Relaxed surfaces of ZnGa4P4S (R3m)

Miller indices refer to the conventional cell with roughly a = 3.9 Å, c = 47.2 Å. A slab's termination, or an adsorbate's site, needn't be the most stable one. Unless it was free, the lattice is the bulk crystal's, which may come from another functional.

A (11-20) slab (24 Ga, 24 P, 6 S and 6 Zn atoms), relaxed in r2SCAN:
60
Lattice="6.6643 0 0 2.2214 15.7264 0 0 0 23.5591" pbc="T T F"
P 6.737 11.789 6.746
P 6.718 2.367 6.755
P 4.493 5.496 6.761
P 2.28 8.64 6.766
S 4.4 14.791 6.924
Zn 0.183 0.191 7.414
Ga 4.695 3.256 7.386
Ga 2.467 6.398 7.39
Ga 6.916 9.544 7.381
Ga 4.711 12.631 7.413
Ga 1.026 3.035 8.798
Ga 5.475 6.18 8.802
Ga 3.25 9.323 8.814
Ga 7.694 12.475 8.795
Zn 5.499 15.661 8.825
P 3.252 2.25 8.899
P 1.034 5.41 8.913
P 5.476 8.556 8.903
P 3.249 11.697 8.93
S 7.703 14.791 8.931
P 6.61 2.269 10.784
Ga 4.377 3.034 10.846
P 4.384 5.417 10.779
P 2.162 8.566 10.792
Ga 6.598 9.337 10.846
P 6.607 11.72 10.773
S 4.378 14.792 10.798
Ga 2.155 6.184 10.856
Ga 4.378 12.473 10.866
Zn 8.819 15.676 10.868
Ga 1.045 3.034 12.713
Ga 5.488 6.184 12.703
Ga 3.266 9.337 12.713
Ga 7.71 12.473 12.693
Zn 5.486 15.676 12.691
P 3.278 2.269 12.775
P 1.052 5.417 12.78
P 5.494 8.566 12.767
P 3.274 11.72 12.786
S 7.71 14.792 12.761
P 4.366 5.41 14.646
P 6.581 11.697 14.63
S 4.371 14.791 14.628
P 6.584 2.25 14.66
P 2.144 8.556 14.656
Ga 6.582 9.323 14.745
Zn 8.831 15.661 14.734
Ga 4.358 3.035 14.761
Ga 2.143 6.18 14.757
Ga 4.362 12.475 14.765
Zn 3.516 0.191 16.145
Ga 8.043 12.631 16.146
Ga 1.362 3.256 16.173
Ga 5.799 6.398 16.169
Ga 3.583 9.544 16.178
S 7.732 14.791 16.635
P 3.386 2.367 16.804
P 1.161 5.496 16.798
P 5.612 8.64 16.793
P 3.405 11.789 16.813

A (0 1 -1 20) slab (24 Ga, 24 P, 6 S and 6 Zn atoms), relaxed in r2SCAN with the first 20 atoms held:
60
Lattice="3.8477 0 0 0 27.2177 0 0 0 23.6418" pbc="T T F"
S 0 12.22 10.821
P 0 1.369 10.872
Ga 1.924 2.723 10.862
P 0 6.817 10.878
Ga 1.924 8.163 10.857
Zn 1.924 13.634 10.896
P 0 17.691 10.86
Ga 1.924 19.047 10.853
P 0 23.14 10.867
Ga 1.924 24.493 10.857
S 1.924 9.5 12.746
Ga 0 0.003 12.788
P 1.924 4.097 12.804
Ga 0 5.443 12.782
Zn 0 10.914 12.821
P 1.924 14.971 12.785
Ga 0 16.327 12.778
P 1.924 20.42 12.792
Ga 0 21.773 12.782
P 1.924 25.867 12.797
P 0 1.253 6.825
P 0 6.69 6.827
S 0 17.533 6.848
P 0 22.999 6.835
P 0 12.163 6.853
Ga 1.924 2.373 7.421
Ga 1.924 7.822 7.427
Zn 1.924 18.658 7.39
Ga 1.924 24.114 7.419
Ga 1.924 13.281 7.475
Ga 0 0.021 8.868
Ga 0 5.485 8.875
Ga 0 10.932 8.866
S 1.924 14.979 8.931
Zn 0 16.456 8.88
P 1.924 20.397 8.913
Ga 0 21.743 8.881
P 1.924 25.892 8.937
P 1.924 4.129 8.953
P 1.924 9.57 8.961
S 0 6.845 14.639
P 0 1.389 14.75
Ga 1.924 2.718 14.734
P 0 12.277 14.697
P 0 17.724 14.713
P 0 23.167 14.721
Zn 1.924 8.301 14.842
Ga 1.924 13.647 14.771
Ga 1.924 19.082 14.776
Ga 1.924 24.514 14.782
Zn 0 5.148 16.144
Ga 0 10.543 16.227
Ga 0 15.972 16.236
Ga 0 21.411 16.25
Ga 0 26.837 16.273
S 1.924 4.048 16.662
P 1.924 14.839 16.833
P 1.924 20.287 16.842
P 1.924 9.417 16.861
P 1.924 25.721 16.854

A (11-23) slab (24 Ga, 24 P, 6 S and 6 Zn atoms), relaxed in r2SCAN with the first 24 atoms held:
60
Lattice="6.6643 0 0 -1.1107 15.8436 0 0 0 25.109" pbc="T T F"
P 3.332 1.585 10.406
Ga 1.111 2.357 10.501
P 1.111 4.716 10.789
Ga 5.554 5.483 10.883
P 5.554 7.843 11.172
Ga 3.332 8.613 11.266
P 3.332 10.973 11.555
Ga 1.111 11.728 11.647
S 1.111 14.025 11.928
Zn 5.554 14.897 12.035
P 0 1.351 12.316
Ga 4.443 2.123 12.41
P 4.443 4.482 12.699
Ga 2.221 5.25 12.793
P 2.221 7.61 13.081
Ga 0 8.379 13.175
P 0 10.74 13.464
Ga 4.443 11.494 13.557
S 4.443 13.792 13.838
Zn 2.221 14.664 13.944
P 3.332 1.118 14.225
Ga 1.111 1.89 14.32
P 1.111 4.249 14.608
Ga 5.554 5.016 14.702
P 1.243 5.212 6.761
P 5.659 8.43 7.18
Ga 6.005 6.127 7.452
P 3.459 11.508 7.542
Ga 3.622 9.189 7.903
S 1.139 14.477 8.084
Ga 1.442 12.269 8.287
P 0.206 1.893 8.35
Zn -0.857 15.498 8.711
P 4.444 4.973 8.842
Ga 2.139 5.627 8.797
Ga 4.845 2.685 8.999
P 2.208 8.009 9.295
Ga -0.008 8.806 9.273
P -0.027 11.16 9.672
Ga 4.411 11.927 9.653
S 4.422 14.219 10.071
Zn 2.234 15.131 10.056
P 5.529 7.374 14.991
Ga 3.29 8.108 15.131
P 3.298 10.488 15.361
Ga 1.062 11.211 15.528
S 1.099 13.558 15.742
Zn 5.522 14.353 15.847
P 6.517 0.857 16.068
Ga 2.529 5.086 16.249
Ga 4.313 1.893 16.252
Ga 0.297 8.157 16.618
P 4.582 4.159 16.714
Ga 4.771 11.194 16.965
P 2.336 7.229 17.119
Zn 2.538 14.432 17.33
Ga 1.537 0.946 17.498
P 0.138 10.316 17.515
S 4.507 13.316 17.711
P 3.555 0.709 18.281

A (11-26) slab (24 Ga, 24 P, 6 S and 6 Zn atoms), relaxed in r2SCAN with the first 22 atoms held:
60
Lattice="6.6643 0 0 2.2214 16.1902 0 0 0 24.9624" pbc="T T F"
Ga 7.775 10.791 10.518
P 4.443 3.472 10.707
Ga 2.221 4.223 10.891
S 7.775 13.039 11.068
Zn 5.554 13.892 11.276
P 2.221 6.532 11.456
Ga 6.664 7.285 11.64
P 5.554 16.141 11.827
Ga 1.111 0.706 12.011
P 6.664 9.595 12.206
Ga 4.443 10.334 12.386
P 1.111 3.015 12.576
Ga 5.554 3.766 12.76
S 4.443 12.582 12.936
Zn 2.221 13.435 13.145
P 5.554 6.075 13.325
Ga 3.332 6.828 13.509
P 2.221 15.684 13.695
Ga 4.443 0.249 13.88
P 3.332 9.138 14.074
Ga 7.775 9.877 14.255
P 4.443 2.557 14.445
P 4.201 3.606 7.085
S 7.95 14.137 7.113
Zn 6.781 15.872 7.336
P 2.389 7.428 7.507
Ga 2.482 5.115 7.629
P 3.519 1.613 7.94
Ga 7.006 8.232 8.308
P 6.898 10.56 8.287
Ga 1.327 1.682 8.705
P 0.954 3.929 8.85
Ga 5.391 4.612 8.955
Ga 4.845 11.266 9.039
S 4.509 13.477 9.181
Zn 2.234 14.151 9.186
P 5.519 6.916 9.509
Ga 3.312 7.726 9.705
P 6.689 0.267 9.933
Ga 4.509 1.222 10.207
P 3.342 10.031 10.296
Ga 2.206 3.322 14.707
S 7.768 12.163 14.786
Zn 5.489 12.801 15.039
P 2.22 5.633 15.198
Ga 6.678 6.506 15.439
P 5.389 15.168 15.437
Ga 0.988 0.007 15.815
P 6.704 8.789 16.011
Ga 5.895 3.267 16.156
Ga 4.415 9.339 16.22
P 1.235 2.195 16.539
Zn 2.556 12.785 16.512
S 4.484 11.658 16.747
Ga 3.68 6.323 16.928
Ga 7.077 15.088 16.861
P 5.717 5.271 17.236
P 2.403 14.814 17.672
P 3.395 8.272 18.007
Ga 7.553 8.417 18.472
